Relaxed structures: Pnma ZrPtGe(001) on I41/amd YSi2(001)

3 cells of ZrPtGe(001) on 5 of YSi2(001), with [010] along [010]; the film is strained by −0.6% and −1.3% in the plane and +1.0% along its normal. The learned potential PET-MAD placed the film on the substrate, for up to three pairs of terminations. DFT then relaxed up to 6 Å on each side of the interface, with the rest of the substrate held and the rest of the film rigid, and the same atoms of each slab alone.

The interface (18 Ge, 18 Pt, 40 Si, 20 Y and 18 Zr atoms), relaxed in r2SCAN+rVV10:
114
Lattice="3.9527 0 0 0 19.7636 0 0 0 38.4" pbc="T T F"
Si 1.979 3.947 6.737
Si 1.979 7.899 6.737
Si 1.979 11.852 6.737
Si 1.979 15.805 6.737
Si 1.979 19.758 6.737
Y 0.004 1.974 7.833
Y 0.004 5.926 7.833
Y 0.004 9.879 7.833
Y 0.004 13.832 7.833
Y 0.004 17.784 7.833
Si 1.98 3.949 9.024
Si 1.98 7.902 9.024
Si 1.98 11.854 9.024
Si 1.98 15.807 9.024
Si 1.98 19.76 9.024
Si 1.98 1.973 10.274
Si 1.98 5.926 10.274
Si 1.98 9.879 10.274
Si 1.98 13.831 10.274
Si 1.98 17.784 10.274
Y 0 -0.001 11.465
Y 0 3.951 11.465
Y 0 7.904 11.465
Y 0 11.857 11.465
Y 0 15.81 11.465
Si 1.976 1.976 12.582
Si 1.976 5.929 12.582
Si 1.976 9.882 12.582
Si 1.976 13.835 12.582
Si 1.976 17.787 12.582
Si 0 1.976 13.834
Si 0 5.929 13.834
Si 0 9.882 13.834
Si 0 13.835 13.834
Si 0 17.787 13.834
Y 1.976 0.002 14.735
Y 1.976 3.951 14.908
Y 1.976 15.803 14.903
Y 1.975 7.94 15.114
Y 1.975 11.81 15.168
Si 3.952 1.543 16.199
Si 3.952 5.986 16.223
Si 3.952 18.241 16.176
Si 3.952 13.732 16.272
Si 3.951 9.891 16.439
Si 3.952 15.939 17.117
Si 3.952 3.841 17.16
Si 3.951 7.9 17.674
Si 3.951 11.832 17.762
Y 1.976 17.766 18.133
Y 1.976 1.962 18.261
Si 3.952 19.703 18.408
Y 1.975 5.768 18.508
Y 1.976 14.046 18.485
Y 1.975 9.822 18.982
Si 3.952 3.674 19.526
Si 3.952 16.186 19.503
Si 3.952 7.825 20.105
Pt 3.951 11.816 20.133
Si 3.951 1.273 20.367
Pt 0 18.361 20.498
Si 3.952 14.173 20.593
Pt 3.952 5.569 20.849
Pt 1.975 7.547 21.478
Pt 1.974 0.848 21.576
Ge 1.975 11.452 21.81
Pt 1.976 14.034 21.771
Ge 1.976 17.997 22.006
Ge 1.975 4.784 22.094
Zr 3.952 9.585 22.336
Zr 3.952 2.977 22.542
Zr 3.952 16.141 22.54
Zr 3.952 6.285 23.637
Zr 3.952 12.789 23.559
Zr 3.952 19.398 23.582
Ge 1.976 1.536 24.019
Ge 1.975 8.175 23.964
Ge 1.975 14.718 24.113
Pt 1.975 10.702 24.37
Pt 1.975 4.117 24.539
Pt 1.975 17.304 24.493
Pt 3.952 2.179 25.487
Pt 3.952 8.779 25.461
Pt 3.952 15.372 25.496
Ge 3.952 4.741 25.932
Ge 3.952 11.312 25.896
Ge 3.952 17.918 25.924
Zr 1.976 0.035 26.376
Zr 1.976 6.623 26.376
Zr 1.976 13.211 26.376
Zr 1.975 3.375 27.476
Zr 1.975 9.963 27.476
Zr 1.975 16.551 27.476
Ge 3.952 1.476 27.886
Ge 3.952 8.064 27.886
Ge 3.952 14.652 27.886
Pt 0.001 5.463 28.348
Pt 0.001 12.05 28.348
Pt 0.001 18.638 28.348
Pt 1.977 0.8 29.233
Pt 1.977 7.388 29.233
Pt 1.977 13.976 29.233
Ge 1.974 4.766 29.98
Ge 1.974 11.354 29.98
Ge 1.974 17.942 29.98
Zr 3.947 2.879 30.307
Zr 3.947 9.467 30.307
Zr 3.947 16.055 30.307
Zr 3.949 6.391 31.108
Zr 3.949 12.978 31.108
Zr 3.949 19.566 31.108
Ge 1.973 1.541 31.768
Ge 1.973 8.129 31.768
Ge 1.973 14.716 31.768

The strained slab of Pnma ZrPtGe(001) alone (18 Ge, 18 Pt and 18 Zr atoms), relaxed in r2SCAN+rVV10:
54
Lattice="3.9527 0 0 0 19.7636 0 0 0 24" pbc="T T F"
Pt 0 5.696 6.6
Pt 0 12.284 6.6
Pt 0 18.872 6.6
Ge 1.977 4.5 7.189
Ge 1.977 11.088 7.189
Ge 1.976 17.675 7.189
Pt 1.976 0.843 7.419
Pt 1.976 7.431 7.419
Pt 1.977 14.018 7.419
Zr 0.001 2.778 8.034
Zr 0.001 9.366 8.034
Zr 0 15.954 8.034
Zr 0.001 6.201 9.155
Zr 0 12.789 9.155
Zr 0.001 19.377 9.155
Ge 1.977 1.572 9.743
Ge 1.977 8.16 9.743
Ge 1.977 14.748 9.743
Pt 1.977 4.17 9.877
Pt 1.977 10.758 9.877
Pt 1.977 17.345 9.877
Pt 0.001 2.158 11.104
Pt 0.001 8.745 11.104
Pt 0 15.333 11.104
Ge 0.001 4.672 11.498
Ge 0.001 11.26 11.498
Ge 0.001 17.848 11.498
Zr 1.978 6.566 11.985
Zr 1.978 13.154 11.985
Zr 1.978 19.742 11.985
Zr 1.976 3.318 13.085
Zr 1.976 9.906 13.085
Zr 1.976 16.494 13.085
Ge 0.001 1.42 13.495
Ge 0.001 8.008 13.495
Ge 0.001 14.595 13.495
Pt 0.003 5.406 13.957
Pt 0.003 11.994 13.957
Pt 0.003 18.581 13.957
Pt 1.978 0.743 14.842
Pt 1.978 7.331 14.842
Pt 1.978 13.919 14.842
Ge 1.975 4.71 15.589
Ge 1.975 11.298 15.589
Ge 1.975 17.885 15.589
Zr 3.949 2.822 15.916
Zr 3.949 9.41 15.916
Zr 3.949 15.998 15.916
Zr 3.951 6.334 16.717
Zr 3.951 12.921 16.717
Zr 3.951 19.509 16.717
Ge 1.974 1.484 17.377
Ge 1.974 8.072 17.377
Ge 1.974 14.66 17.377

The interface (18 Ge, 18 Pt, 40 Si, 20 Y and 18 Zr atoms), relaxed in r2SCAN+rVV10:
114
Lattice="3.9527 0 0 0 19.7636 0 0 0 38.4" pbc="T T F"
Si 1.979 3.947 6.865
Si 1.979 7.899 6.865
Si 1.979 11.852 6.865
Si 1.979 15.805 6.865
Si 1.979 19.758 6.865
Y 0.004 1.974 7.961
Y 0.004 5.926 7.961
Y 0.004 9.879 7.961
Y 0.004 13.832 7.961
Y 0.004 17.784 7.961
Si 1.98 3.949 9.153
Si 1.98 7.902 9.153
Si 1.98 11.854 9.153
Si 1.98 15.807 9.153
Si 1.98 19.76 9.153
Si 1.98 1.973 10.402
Si 1.98 5.926 10.402
Si 1.98 9.879 10.402
Si 1.98 13.831 10.402
Si 1.98 17.784 10.402
Y 0 -0.001 11.594
Y 0 3.951 11.594
Y 0 7.904 11.594
Y 0 11.857 11.594
Y 0 15.81 11.594
Si 1.976 1.976 12.711
Si 1.976 5.929 12.711
Si 1.976 9.882 12.711
Si 1.976 13.835 12.711
Si 1.976 17.787 12.711
Si 0 1.976 13.963
Si 0 5.929 13.963
Si 0 9.882 13.963
Si 0 13.835 13.963
Si 0 17.787 13.963
Y 1.976 7.918 15.063
Y 1.975 11.899 15.104
Y 1.975 15.783 15.083
Y 1.975 0.011 15.219
Y 1.975 3.901 15.318
Si 3.952 5.862 16.34
Si 3.951 10.012 16.268
Si 3.951 13.829 16.269
Si 3.951 17.729 16.294
Si 3.951 1.976 16.53
Si 3.951 7.982 17.403
Si 3.951 15.711 17.541
Si 3.951 11.976 17.609
Si 3.95 19.686 17.669
Si 3.951 3.933 17.895
Y 1.975 10.052 18.44
Y 1.974 17.587 18.443
Y 1.975 6.239 18.591
Y 1.974 13.873 18.863
Y 1.974 1.731 19.035
Si 3.951 8.374 19.724
Si 3.951 15.818 19.915
Si 3.951 11.824 19.976
Si 3.951 19.171 19.995
Si 3.951 4.691 20.141
Pt 1.975 11.661 21.2
Pt 1.974 18.56 21.231
Pt 1.975 5.025 21.325
Ge 1.975 15.91 21.539
Ge 1.975 9.138 21.561
Ge 1.975 2.578 21.804
Zr 3.951 7.133 22.043
Zr 3.951 13.89 21.978
Zr 3.951 0.781 22.269
Zr 3.951 10.509 23.191
Zr 3.951 17.151 23.177
Zr 3.951 3.916 23.295
Ge 1.975 12.453 23.599
Ge 1.975 5.835 23.695
Ge 1.975 19.018 23.691
Pt 1.975 8.386 24.036
Pt 1.975 14.986 24.011
Pt 1.975 1.804 24.223
Pt 3.951 6.463 25.128
Pt 3.951 13.028 25.09
Pt 3.951 19.614 25.137
Ge 3.951 9.008 25.533
Ge 3.951 15.587 25.505
Ge 3.951 2.442 25.605
Zr 1.975 4.331 26.033
Zr 1.975 10.917 25.966
Zr 1.975 17.474 25.995
Zr 1.975 1.003 27.069
Zr 1.975 7.591 27.069
Zr 1.975 14.179 27.069
Ge 3.951 5.728 27.553
Ge 3.951 12.316 27.553
Ge 3.951 18.904 27.553
Pt 0.002 3.183 27.968
Pt 0.002 9.771 27.968
Pt 0.002 16.359 27.968
Pt 1.976 5.11 29.006
Pt 1.976 11.697 29.006
Pt 1.976 18.285 29.006
Ge 1.974 2.556 29.321
Ge 1.974 9.144 29.321
Ge 1.974 15.732 29.321
Zr 3.948 0.547 30.018
Zr 3.948 7.135 30.018
Zr 3.948 13.723 30.018
Zr 3.948 3.945 30.938
Zr 3.948 10.533 30.938
Zr 3.948 17.121 30.938
Pt 1.975 1.743 31.604
Ge 1.97 5.759 31.607
Pt 1.975 8.331 31.604
Ge 1.97 12.347 31.607
Pt 1.975 14.919 31.604
Ge 1.97 18.935 31.607

The strained slab of Pnma ZrPtGe(001) alone (18 Ge, 18 Pt and 18 Zr atoms), relaxed in r2SCAN+rVV10:
54
Lattice="3.9527 0 0 0 19.7636 0 0 0 24" pbc="T T F"
Pt 1.977 5.035 6.944
Pt 1.977 11.623 6.944
Pt 1.977 18.211 6.944
Ge 1.977 2.455 6.958
Ge 1.977 9.043 6.958
Ge 1.977 15.631 6.958
Zr 0.001 0.596 7.604
Zr 0 7.184 7.604
Zr 0 13.772 7.604
Zr 0.001 3.821 8.573
Zr 0.001 10.409 8.573
Zr 0 16.997 8.572
Ge 1.977 5.817 9.224
Ge 1.977 12.405 9.224
Ge 1.977 18.993 9.224
Pt 1.977 1.788 9.513
Pt 1.977 8.375 9.513
Pt 1.977 14.963 9.513
Pt 0.001 6.449 10.559
Pt 0.001 13.037 10.559
Pt 0.001 19.625 10.559
Ge 0.001 2.411 10.995
Ge 0.001 8.999 10.995
Ge 0.001 15.587 10.995
Zr 1.978 4.282 11.475
Zr 1.978 10.87 11.475
Zr 1.978 17.457 11.475
Zr 1.977 0.983 12.524
Zr 1.977 7.571 12.524
Zr 1.977 14.159 12.524
Ge 0.001 5.709 13.009
Ge 0.001 12.296 13.009
Ge 0.001 18.884 13.009
Pt 0.004 3.164 13.424
Pt 0.004 9.752 13.424
Pt 0.004 16.34 13.424
Pt 1.979 5.09 14.462
Pt 1.979 11.678 14.462
Pt 1.979 18.266 14.462
Ge 1.977 2.537 14.777
Ge 1.977 9.124 14.777
Ge 1.977 15.712 14.777
Zr 3.95 0.528 15.474
Zr 3.95 7.116 15.474
Zr 3.95 13.704 15.474
Zr 3.95 3.926 16.394
Zr 3.95 10.514 16.394
Zr 3.95 17.102 16.394
Pt 1.978 1.724 17.06
Ge 1.973 5.74 17.063
Pt 1.978 8.312 17.06
Ge 1.973 12.328 17.063
Pt 1.978 14.899 17.06
Ge 1.973 18.916 17.063

The interface (18 Ge, 18 Pt, 40 Si, 20 Y and 18 Zr atoms), relaxed in r2SCAN+rVV10:
114
Lattice="3.9527 0 0 0 19.7636 0 0 0 38.4" pbc="T T F"
Si 1.979 3.947 6.756
Si 1.979 7.899 6.756
Si 1.979 11.852 6.756
Si 1.979 15.805 6.756
Si 1.979 19.758 6.756
Y 0.004 1.974 7.852
Y 0.004 5.926 7.852
Y 0.004 9.879 7.852
Y 0.004 13.832 7.852
Y 0.004 17.784 7.852
Si 1.98 3.949 9.044
Si 1.98 7.902 9.044
Si 1.98 11.854 9.044
Si 1.98 15.807 9.044
Si 1.98 19.76 9.044
Si 1.98 1.973 10.293
Si 1.98 5.926 10.293
Si 1.98 9.879 10.293
Si 1.98 13.831 10.293
Si 1.98 17.784 10.293
Y 0 -0.001 11.485
Y 0 3.951 11.485
Y 0 7.904 11.485
Y 0 11.857 11.485
Y 0 15.81 11.485
Si 1.976 1.976 12.602
Si 1.976 5.929 12.602
Si 1.976 9.882 12.602
Si 1.976 13.835 12.602
Si 1.976 17.787 12.602
Si 0 1.976 13.854
Si 0 5.929 13.854
Si 0 9.882 13.854
Si 0 13.835 13.854
Si 0 17.787 13.854
Y 1.976 3.955 15.04
Y 1.976 7.882 15.027
Y 1.976 11.84 15.043
Y 1.976 0.02 15.101
Y 1.976 15.841 15.064
Si 0 2 16.238
Si 0 5.871 16.185
Si 3.952 9.935 16.177
Si 3.952 13.771 16.179
Si 0 17.894 16.294
Si 0 7.901 17.31
Si 0 15.852 17.373
Si 0 0.068 17.645
Si 0 3.982 17.566
Si 3.952 11.815 17.565
Y 1.976 13.734 18.335
Y 1.976 9.872 18.437
Y 1.976 2.078 18.464
Y 1.976 5.997 18.457
Y 1.976 17.884 18.843
Si 0 8.045 19.61
Si 3.952 15.345 19.639
Si 0 0.027 20.225
Si 0 12.954 20.565
Si 0 5.941 20.718
Ge 0 3.362 20.813
Ge 0 10.257 20.814
Ge 0 17.183 21.114
Zr 1.976 8.059 21.466
Zr 1.976 14.956 21.501
Zr 1.976 1.509 21.587
Zr 1.976 11.577 22.302
Zr 1.976 4.846 22.388
Zr 1.976 18.163 22.624
Ge 3.952 0.211 23.007
Ge 0 6.763 23.035
Ge 3.952 13.458 22.977
Pt 3.952 9.413 23.279
Pt 3.952 2.775 23.385
Pt 3.952 15.978 23.473
Pt 1.976 7.479 24.416
Pt 1.976 14.035 24.425
Pt 1.976 0.887 24.465
Ge 1.976 10.063 24.739
Ge 1.976 3.454 24.815
Ge 1.976 16.621 24.869
Zr 0 5.305 25.341
Zr 0 11.909 25.309
Zr 0 18.507 25.373
Zr 3.952 8.611 26.323
Zr 3.952 2.011 26.362
Zr 0 15.177 26.369
Ge 1.976 0.105 26.87
Ge 1.976 6.693 26.87
Ge 1.976 13.281 26.87
Pt 1.98 4.177 27.246
Pt 1.98 10.765 27.246
Pt 1.98 17.352 27.246
Pt 0.001 6.231 28.48
Pt 0.001 12.819 28.48
Pt 0.001 19.407 28.48
Ge 0.001 3.655 28.601
Ge 0.001 10.243 28.601
Ge 0.001 16.831 28.601
Zr 1.973 1.696 29.182
Zr 1.973 8.284 29.182
Zr 1.973 14.872 29.182
Zr 1.975 4.872 30.334
Zr 1.975 11.46 30.334
Zr 1.975 18.048 30.334
Pt 3.944 2.921 30.925
Pt 3.944 9.509 30.925
Pt 3.944 16.097 30.925
Ge 3.95 6.577 31.157
Ge 3.95 13.165 31.157
Ge 3.95 19.752 31.157
Pt 1.974 1.181 31.744
Pt 1.974 7.768 31.744
Pt 1.974 14.356 31.744

The strained slab of Pnma ZrPtGe(001) alone (18 Ge, 18 Pt and 18 Zr atoms), relaxed in r2SCAN+rVV10:
54
Lattice="3.9527 0 0 0 19.7636 0 0 0 24" pbc="T T F"
Ge 0.004 3.627 6.674
Ge 0.004 10.214 6.674
Ge 0.004 16.802 6.674
Zr 1.98 1.855 7.246
Zr 1.98 8.443 7.246
Zr 1.98 15.031 7.246
Zr 1.981 4.935 8.116
Zr 1.981 11.523 8.116
Zr 1.981 18.111 8.116
Ge 0.004 0.269 8.393
Ge 0.004 6.856 8.392
Ge 0.004 13.444 8.392
Pt 0.004 2.827 9.153
Pt 0.004 9.415 9.153
Pt 0.004 16.003 9.153
Pt 1.981 0.901 10.048
Pt 1.981 7.489 10.048
Pt 1.981 14.077 10.048
Ge 1.981 3.514 10.496
Ge 1.981 10.102 10.496
Ge 1.981 16.69 10.496
Zr 0.005 5.434 10.869
Zr 0.005 12.022 10.869
Zr 0.005 18.61 10.869
Zr 0.004 2.06 12.01
Zr 0.004 8.648 12.01
Zr 0.004 15.236 12.01
Ge 1.981 0.161 12.503
Ge 1.981 6.749 12.503
Ge 1.981 13.337 12.503
Pt 1.985 4.232 12.88
Pt 1.985 10.82 12.88
Pt 1.985 17.408 12.88
Pt 0.006 6.287 14.114
Pt 0.006 12.875 14.114
Pt 0.006 19.463 14.114
Ge 0.006 3.711 14.234
Ge 0.006 10.299 14.234
Ge 0.006 16.886 14.234
Zr 1.978 1.752 14.815
Zr 1.978 8.34 14.815
Zr 1.978 14.928 14.815
Zr 1.98 4.927 15.968
Zr 1.98 11.515 15.968
Zr 1.98 18.103 15.968
Pt 3.949 2.977 16.559
Pt 3.949 9.565 16.559
Pt 3.949 16.153 16.559
Ge 0.002 0.044 16.791
Ge 0.002 6.632 16.791
Ge 0.002 13.22 16.791
Pt 1.979 1.236 17.378
Pt 1.979 7.824 17.378
Pt 1.979 14.412 17.378
